Relaxed point defects in Nb2O5BeLi2 (R3m)

Each is one defect in a periodic cell, named by the atoms that it adds and removes. Nearby atoms may have rearranged, and its site needn't be the most stable one. Unless it was free, the lattice is the bulk crystal's, which may come from another functional.

O in place of one Nb atom (Be12Li24Nb23O61, charge -3, atomic moments summing to 1.7 μB), loosely relaxed in r2SCAN:
120
Lattice="8.6152 4.974 0 0 9.9479 0 0 3.316 12.6947" pbc="T T T"
Nb 1.44 4.145 0.003
Nb 7.182 9.121 0.003
O 1.433 2.481 1.321
O 0.005 4.975 1.329
O 2.88 4.973 1.316
O 5.747 4.965 1.298
O 1.443 7.471 1.298
O 4.307 7.451 1.302
O 7.187 7.455 1.319
O 0.005 9.942 1.291
O 2.873 9.938 1.306
O 5.743 9.944 1.319
O 4.31 12.427 1.316
O 7.184 12.449 1.301
Be 2.866 4.973 2.941
Be 5.753 4.96 2.918
Be 1.452 7.463 2.918
Be 4.311 7.466 2.922
Be 2.883 9.945 2.932
Be 4.313 12.423 2.939
Be 7.174 12.432 2.921
Be 8.613 14.927 2.925
Be 1.433 2.485 2.958
Be 7.167 7.465 2.97
Be 5.774 9.928 2.954
Be 8.602 9.958 2.977
O 1.459 5.828 3.425
O 4.31 5.795 3.45
O 7.174 5.771 3.418
O 0.007 8.295 3.444
O 2.875 8.29 3.443
O 5.715 8.274 3.421
O 1.444 10.764 3.443
O 7.176 10.812 3.421
O 5.744 13.261 3.444
O 0 3.315 3.486
O 2.884 3.312 3.451
O 4.311 10.771 3.454
Li 5.652 6.556 4.83
Li 0.021 6.749 4.83
Li 4.285 4.097 4.872
Li 2.834 6.623 4.873
Li 4.397 9.1 4.877
Li 1.463 9.165 4.869
Li 5.809 11.536 4.878
Li 2.878 11.601 4.887
Li 7.173 14.131 4.871
Li 1.388 4.124 5.003
Li 8.606 6.68 5
Li 7.493 8.936 5.356
O 0.151 5.299 5.94
O 6.974 7.166 5.94
O 1.514 12.388 6.044
O 5.692 4.893 6.084
O 2.87 4.95 6.077
O 4.285 7.431 6.09
O 1.48 7.545 6.083
O 5.757 9.939 6.057
O 0.02 9.96 6.078
O 2.908 9.952 6.086
O 4.321 12.401 6.086
O 7.194 12.47 6.091
Nb 1.426 5.831 7.442
Nb 4.285 5.761 7.443
Nb 5.813 8.182 7.438
Nb 0.026 8.329 7.444
Nb 2.891 8.306 7.442
O 7.613 8.869 7.424
Nb 4.357 10.749 7.441
Nb 1.45 10.839 7.443
Nb 7.304 10.77 7.439
Nb 2.824 13.22 7.443
Nb 5.735 13.234 7.443
Nb 7.151 15.746 7.442
O 2.868 4.949 8.802
O 4.286 7.431 8.788
O 1.479 7.541 8.797
O 5.762 9.936 8.816
O 0.02 9.962 8.802
O 2.909 9.952 8.793
O 1.515 12.389 8.833
O 4.321 12.4 8.793
O 7.194 12.467 8.789
O 5.694 14.843 8.797
O 0.143 5.29 8.93
O 6.978 7.178 8.929
Li 7.445 8.965 9.603
Li 1.377 4.129 9.904
Li 8.6 16.634 9.902
Li 2.841 6.621 10.029
Li 4.397 9.107 10.022
Li 1.464 9.157 10.028
Li 5.799 11.535 10.025
Li 2.87 11.606 10.014
Li 4.285 14.049 10.028
Li 7.173 14.12 10.029
Li 5.674 6.571 10.068
Li 0.016 6.718 10.075
O 0.004 3.318 11.306
O 4.304 5.792 11.334
O 0.005 8.292 11.341
O 2.873 8.282 11.335
O 5.723 8.278 11.347
O 1.443 10.763 11.329
O 4.316 10.772 11.327
O 2.886 13.263 11.331
O 5.751 13.26 11.337
O 7.176 15.723 11.349
O 1.453 5.82 11.358
O 7.183 10.802 11.357
Nb 0 4.973 12.671
Nb 4.305 7.456 12.684
Nb 7.182 7.462 12.657
Nb 0.004 9.947 12.684
Nb 2.876 9.942 12.675
Nb 5.751 9.944 12.675
Nb 1.437 12.436 12.659
Nb 4.314 12.431 12.68
Nb 2.871 14.917 12.686
Nb 5.746 14.914 12.689

O in place of one Nb atom (Be12Li24Nb23O61, charge -5), loosely relaxed in r2SCAN:
120
Lattice="8.6152 4.974 0 0 9.9479 0 0 3.316 12.6947" pbc="T T T"
Nb 1.439 4.144 0.008
Nb 7.182 9.118 0.009
O 1.433 2.479 1.324
O 0.005 4.978 1.331
O 2.881 4.974 1.317
O 5.748 4.965 1.298
O 1.443 7.471 1.298
O 4.307 7.451 1.303
O 7.186 7.454 1.321
O 0.005 9.942 1.289
O 2.874 9.939 1.304
O 5.741 9.945 1.319
O 4.31 12.425 1.316
O 7.185 12.449 1.3
Be 5.755 4.958 2.924
Be 1.455 7.463 2.924
Be 4.314 7.468 2.928
Be 2.882 9.946 2.937
Be 4.311 12.422 2.944
Be 7.174 12.43 2.925
Be 8.614 14.925 2.932
Be 1.429 2.487 2.97
Be 2.867 4.974 2.95
Be 7.168 7.466 2.984
Be 5.771 9.93 2.96
Be 8.602 9.959 2.991
O 2.888 3.312 3.436
O 1.464 5.832 3.411
O 4.314 5.798 3.436
O 7.174 5.765 3.404
O 0.006 8.291 3.429
O 2.878 8.291 3.427
O 5.712 8.278 3.406
O 1.446 10.76 3.428
O 4.311 10.771 3.439
O 7.17 10.814 3.406
O 5.745 13.259 3.428
O 8.614 8.29 3.465
Li 4.278 4.084 4.91
Li 5.635 6.531 4.868
Li 2.828 6.622 4.911
Li 0.035 6.778 4.868
Li 4.392 9.102 4.913
Li 1.471 9.178 4.908
Li 5.805 11.539 4.914
Li 2.872 11.605 4.931
Li 7.17 14.135 4.909
Li 1.374 4.12 5.072
Li 8.601 6.692 5.07
Li 7.515 8.924 5.413
O 0.133 5.293 5.904
O 6.969 7.185 5.906
O 1.49 2.453 6.003
O 5.69 4.885 6.04
O 2.901 4.969 6.044
O 1.484 7.551 6.041
O 0.019 9.923 6.045
O 4.285 7.433 6.076
O 2.918 9.95 6.053
O 5.758 9.938 6.051
O 4.329 12.392 6.054
O 7.192 12.467 6.076
Nb 1.456 5.798 7.44
Nb 4.298 5.76 7.44
Nb 5.814 8.175 7.436
Nb 0.03 8.319 7.441
Nb 2.885 8.311 7.439
O 7.614 8.867 7.425
Nb 1.411 10.842 7.44
Nb 4.341 10.756 7.439
Nb 7.315 10.772 7.436
Nb 5.732 13.243 7.439
Nb 2.8 13.251 7.441
Nb 7.191 15.735 7.44
O 2.898 4.968 8.833
O 4.287 7.434 8.8
O 1.484 7.548 8.836
O 0.018 9.926 8.832
O 2.919 9.949 8.823
O 5.763 9.936 8.82
O 4.33 12.392 8.821
O 7.192 12.464 8.801
O 5.69 14.835 8.837
O 1.49 12.402 8.87
O 0.127 5.286 8.959
O 6.972 7.195 8.956
Li 7.477 8.947 9.525
Li 1.362 4.122 9.835
Li 8.597 16.648 9.834
Li 5.66 6.545 10.031
Li 2.833 6.62 9.99
Li 0.032 6.744 10.038
Li 4.396 9.107 9.984
Li 1.471 9.17 9.988
Li 5.798 11.536 9.987
Li 2.864 11.61 9.968
Li 4.276 14.036 9.988
Li 7.169 14.125 9.989
O 0.003 3.319 11.321
O 4.304 5.793 11.344
O 1.445 10.761 11.339
O 4.317 10.771 11.337
O 2.89 13.263 11.342
O 1.454 5.822 11.37
O 0.004 8.29 11.355
O 2.874 8.282 11.35
O 5.718 8.28 11.36
O 7.18 10.807 11.371
O 5.753 13.258 11.351
O 7.175 15.721 11.358
Nb 0 4.976 12.673
Nb 2.871 4.971 12.688
Nb 4.306 7.454 12.689
Nb 7.181 7.46 12.657
Nb 0.004 9.947 12.685
Nb 2.878 9.945 12.678
Nb 5.751 9.947 12.679
Nb 1.439 12.434 12.659
Nb 4.315 12.427 12.682
Nb 5.747 14.916 12.69

O in place of one Nb atom (Be12Li24Nb23O61, charge -2, atomic moments summing to 0.9 μB), loosely relaxed in r2SCAN:
120
Lattice="8.6152 4.974 0 0 9.9479 0 0 3.316 12.6947" pbc="T T T"
O 1.43 2.488 1.317
O 0.002 4.979 1.321
O 2.871 4.98 1.312
O 5.743 4.971 1.3
O 1.436 7.47 1.305
O 4.308 7.461 1.307
O 7.189 7.462 1.317
O 0.002 9.948 1.293
O 2.875 9.945 1.3
O 5.747 9.954 1.312
O 4.311 12.435 1.307
O 7.182 12.444 1.305
Be 2.866 4.968 2.936
Be 5.753 4.97 2.917
Be 1.43 7.474 2.927
Be 4.303 7.473 2.921
Be 2.865 9.945 2.918
Be 5.751 9.942 2.936
Be 0.001 9.983 2.933
Be 4.314 12.446 2.921
Be 7.187 12.448 2.928
Be 1.437 2.471 2.963
Be 0.001 4.976 2.954
Be 7.18 7.445 2.963
O 2.898 3.324 3.431
O 7.157 5.788 3.424
O 5.718 8.298 3.431
O 1.459 10.762 3.424
O 0 3.318 3.498
O 1.436 5.819 3.457
O 4.301 5.806 3.458
O 0.001 8.3 3.452
O 2.87 8.293 3.451
O 4.315 10.78 3.458
O 7.179 10.793 3.457
O 5.746 13.267 3.45
Li 5.643 6.588 4.813
Li 2.973 11.563 4.814
Li 4.288 4.123 4.854
Li 0.002 6.639 4.862
Li 2.821 6.631 4.851
Li 4.329 9.098 4.854
Li 1.407 9.203 4.855
Li 5.797 11.605 4.852
Li 7.211 14.179 4.855
Li 1.403 4.102 4.976
Li 7.214 9.076 4.975
Li 8.614 6.931 5.282
O 6.811 7.431 5.955
O 1.801 12.405 5.956
O 2.834 4.971 6.09
O 5.705 4.97 6.096
O 1.419 7.485 6.095
O 4.209 7.455 6.103
O 2.912 9.946 6.095
O 5.788 9.944 6.095
O 0.001 9.962 6.056
O 8.614 10.044 6.091
O 4.406 12.427 6.102
O 7.198 12.464 6.095
Nb 1.375 5.801 7.445
Nb 4.253 5.79 7.444
O 8.614 7.137 7.421
Nb 5.707 8.238 7.443
Nb 2.839 8.309 7.443
Nb 0.001 8.355 7.442
Nb 4.364 10.766 7.444
Nb 7.248 10.784 7.444
Nb 1.485 10.886 7.441
Nb 2.899 13.219 7.444
Nb 5.773 13.281 7.443
Nb 7.129 15.859 7.44
O 2.833 4.97 8.792
O 1.418 7.485 8.784
O 4.211 7.456 8.776
O 2.911 9.946 8.784
O 5.789 9.943 8.786
O 0 9.967 8.818
O 8.614 10.044 8.789
O 4.403 12.428 8.777
O 7.198 12.464 8.785
O 5.705 14.919 8.784
O 6.824 7.431 8.915
O 1.789 12.404 8.914
Li 8.613 16.829 9.682
Li 1.405 4.096 9.935
Li 7.211 9.07 9.935
Li 0.002 6.629 10.044
Li 4.326 9.102 10.046
Li 1.405 9.192 10.043
Li 5.791 11.605 10.049
Li 4.291 14.075 10.046
Li 7.213 14.167 10.044
Li 2.827 6.631 10.05
Li 5.668 6.599 10.086
Li 2.948 11.573 10.085
O 0.001 3.321 11.303
O 1.439 5.814 11.333
O 4.299 5.804 11.327
O 0.002 8.293 11.333
O 2.87 8.293 11.332
O 5.724 8.3 11.346
O 1.453 10.767 11.342
O 4.319 10.778 11.326
O 7.18 10.788 11.333
O 2.894 13.274 11.346
O 5.749 13.267 11.332
O 7.165 15.741 11.342
Nb 0.002 4.978 12.674
Nb 2.869 4.979 12.685
Nb 1.433 7.463 12.69
Nb 4.304 7.463 12.684
Nb 7.18 7.46 12.663
Nb 0.001 9.957 12.677
Nb 2.874 9.951 12.683
Nb 5.749 9.954 12.685
Nb 1.437 12.435 12.663
Nb 4.314 12.437 12.685
Nb 7.184 12.438 12.689
Nb 5.744 14.925 12.684

O in place of one Nb atom (Be12Li24Nb23O61, charge -4, atomic moments summing to 0.9 μB), loosely relaxed in r2SCAN:
120
Lattice="8.6152 4.974 0 0 9.9479 0 0 3.316 12.6947" pbc="T T T"
Nb 1.44 4.144 0.007
Nb 7.18 9.12 0.007
O 1.433 2.481 1.323
O 0.004 4.976 1.329
O 2.881 4.974 1.315
O 5.748 4.966 1.296
O 1.442 7.471 1.295
O 4.305 7.451 1.302
O 7.186 7.454 1.318
O 0.004 9.942 1.287
O 2.873 9.939 1.303
O 5.74 9.945 1.317
O 4.309 12.426 1.314
O 7.185 12.449 1.299
Be 2.866 4.974 2.945
Be 5.754 4.959 2.919
Be 1.453 7.463 2.919
Be 4.311 7.467 2.924
Be 2.882 9.945 2.934
Be 4.312 12.422 2.941
Be 7.174 12.432 2.922
Be 8.613 14.926 2.927
Be 1.43 2.486 2.964
Be 7.166 7.465 2.977
Be 5.771 9.93 2.956
Be 8.602 9.959 2.984
O 2.885 3.311 3.444
O 1.461 5.83 3.417
O 4.312 5.797 3.442
O 7.174 5.768 3.409
O 0.007 8.293 3.435
O 2.875 8.291 3.433
O 5.712 8.276 3.412
O 1.445 10.763 3.436
O 4.31 10.771 3.446
O 7.172 10.813 3.413
O 5.743 13.261 3.434
O 0 3.315 3.478
Li 5.643 6.545 4.85
Li 0.027 6.762 4.849
Li 4.284 4.092 4.894
Li 2.831 6.621 4.893
Li 4.397 9.099 4.897
Li 1.467 9.168 4.891
Li 5.81 11.536 4.898
Li 2.873 11.604 4.912
Li 7.172 14.134 4.891
Li 1.382 4.128 5.041
Li 8.601 6.683 5.039
Li 7.512 8.926 5.393
O 0.141 5.297 5.921
O 6.971 7.177 5.922
O 1.491 2.454 6.045
O 5.696 4.89 6.064
O 2.89 4.963 6.057
O 4.287 7.431 6.082
O 1.485 7.544 6.063
O 0.018 9.934 6.057
O 2.908 9.949 6.07
O 5.757 9.939 6.054
O 4.326 12.401 6.07
O 7.194 12.467 6.082
Nb 1.449 5.81 7.442
Nb 4.298 5.763 7.443
Nb 5.817 8.177 7.439
Nb 0.03 8.317 7.443
Nb 2.891 8.306 7.442
O 7.616 8.868 7.427
Nb 1.424 10.847 7.444
Nb 4.347 10.754 7.441
Nb 7.313 10.77 7.439
Nb 2.805 13.235 7.443
Nb 5.737 13.239 7.442
Nb 7.182 15.736 7.443
O 2.888 4.963 8.821
O 4.289 7.432 8.795
O 1.485 7.541 8.815
O 0.018 9.935 8.823
O 2.909 9.948 8.807
O 5.762 9.937 8.819
O 1.491 12.404 8.831
O 4.326 12.401 8.808
O 7.193 12.465 8.795
O 5.697 14.839 8.815
O 0.135 5.289 8.946
O 6.975 7.187 8.946
Li 7.469 8.952 9.552
Li 1.371 4.132 9.867
Li 8.595 16.638 9.864
Li 2.838 6.62 10.009
Li 4.398 9.106 10.001
Li 1.467 9.16 10.007
Li 5.8 11.535 10.005
Li 2.864 11.61 9.988
Li 4.282 14.044 10.007
Li 7.172 14.123 10.009
Li 5.667 6.56 10.05
Li 0.021 6.731 10.057
O 0.003 3.318 11.313
O 4.304 5.793 11.341
O 0.005 8.289 11.35
O 2.872 8.282 11.344
O 1.444 10.763 11.335
O 4.315 10.772 11.331
O 2.888 13.262 11.337
O 5.75 13.26 11.348
O 1.453 5.822 11.364
O 5.719 8.279 11.356
O 7.181 10.806 11.366
O 7.176 15.721 11.354
Nb 0.004 4.975 12.671
Nb 2.868 4.97 12.687
Nb 4.306 7.454 12.687
Nb 7.18 7.458 12.655
Nb 0.002 9.948 12.684
Nb 2.878 9.945 12.676
Nb 5.748 9.948 12.677
Nb 1.439 12.436 12.659
Nb 4.313 12.425 12.681
Nb 5.748 14.918 12.69
